Relaxed structures: Pnma SrRuO3(010) on P4/mmm TiAl(110)

1 cell of SrRuO3(010) on 2 of TiAl(110), with [001] along [1-1-1]; the film is strained by +3.5% and +1.1% in the plane and −2.5% along its normal. The learned potential PET-MAD placed the film on the substrate, for up to three pairs of terminations. DFT then relaxed up to 6 Å on each side of the interface, with the rest of the substrate held and the rest of the film rigid, and the same atoms of each slab alone.

The interface (12 Al, 18 O, 6 Ru, 6 Sr and 12 Ti atoms), relaxed in r2SCAN+rVV10:
54
Lattice="3.9686 4.0613 0 -3.9686 4.0613 0 0 0 34.56" pbc="T T F"
Al -0.003 2.028 6.619
Ti -1.988 4.061 6.618
Ti 1.981 4.061 6.618
Al -0.003 6.089 6.619
Ti 0.001 4.059 8.588
Al -1.984 6.09 8.551
Al 1.984 6.09 8.551
Ti 0.001 8.121 8.588
Al -0.001 2.03 10.552
Ti -1.985 4.061 10.556
Ti 1.984 4.061 10.556
Al -0.001 6.091 10.552
Al -1.983 2.034 12.52
Ti 0.003 4.06 12.522
Ti 3.968 4.06 12.515
Al -1.984 6.085 12.528
Al 0 2.023 14.513
Ti -1.988 4.052 14.488
Ti 1.994 4.068 14.48
Al 0.005 6.095 14.513
Ti 0.111 4.063 16.47
Ti 3.857 4.069 16.544
Al -1.978 5.996 16.478
Al -1.983 2.146 16.629
Ru -0.02 2.054 18.256
O 0.31 4.069 18.295
O -1.985 5.725 18.261
Ru 0.016 6.101 18.259
O 3.692 4.067 18.41
O -1.984 2.278 18.606
Sr 1.916 4.149 20.326
Sr -2.043 4.157 20.321
O 0.296 2.189 20.355
O -0.201 5.871 20.351
O -1.965 2.223 22.026
O 3.802 4.063 22.044
Ru 0.018 2.025 22.253
Ru 0.018 6.102 22.253
O 0.199 4.061 22.473
O -1.965 5.904 22.531
O -0.22 1.825 24.199
Sr -1.869 3.988 24.199
Sr 2.073 3.961 24.199
O 0.218 6.335 24.199
O 0.245 4.064 25.892
O -1.97 5.859 25.892
Ru 0.013 2.034 26.111
Ru 0.013 6.096 26.111
O -1.972 2.271 26.331
O 3.751 4.066 26.331
O 0.247 2.244 28.024
Sr -2.073 4.142 28.024
Sr 1.922 4.169 28.024
O -0.191 5.856 28.024

The strained slab of Pnma SrRuO3(010) alone (18 O, 6 Ru and 6 Sr atoms), relaxed in r2SCAN+rVV10:
30
Lattice="3.9686 4.0613 0 -3.9686 4.0613 0 0 0 23.04" pbc="T T F"
O -1.973 6 6.591
O 0.076 4.027 6.676
Ru 0.02 2.118 6.883
Ru -0.063 6.117 6.888
O 3.881 4.037 7.042
O -1.982 2.115 7.062
Sr -2.062 4.101 8.634
Sr 1.936 4.167 8.65
O 0.419 2.191 8.756
O -0.227 5.743 8.759
O -1.962 2.212 10.394
O 3.804 4.048 10.431
Ru 0.011 2.017 10.669
Ru 0.019 6.1 10.667
O 0.19 4.046 10.894
O -1.963 5.905 10.949
O -0.219 1.812 12.586
Sr 2.075 3.948 12.586
Sr -1.868 3.975 12.586
O 0.22 6.322 12.586
O 0.246 4.051 14.278
O -1.969 5.846 14.278
Ru 0.015 2.022 14.498
Ru 0.015 6.083 14.498
O -1.97 2.258 14.717
O 3.752 4.053 14.717
O 0.249 2.231 16.41
Sr -2.071 4.13 16.41
Sr 1.924 4.156 16.41
O -0.19 5.844 16.41
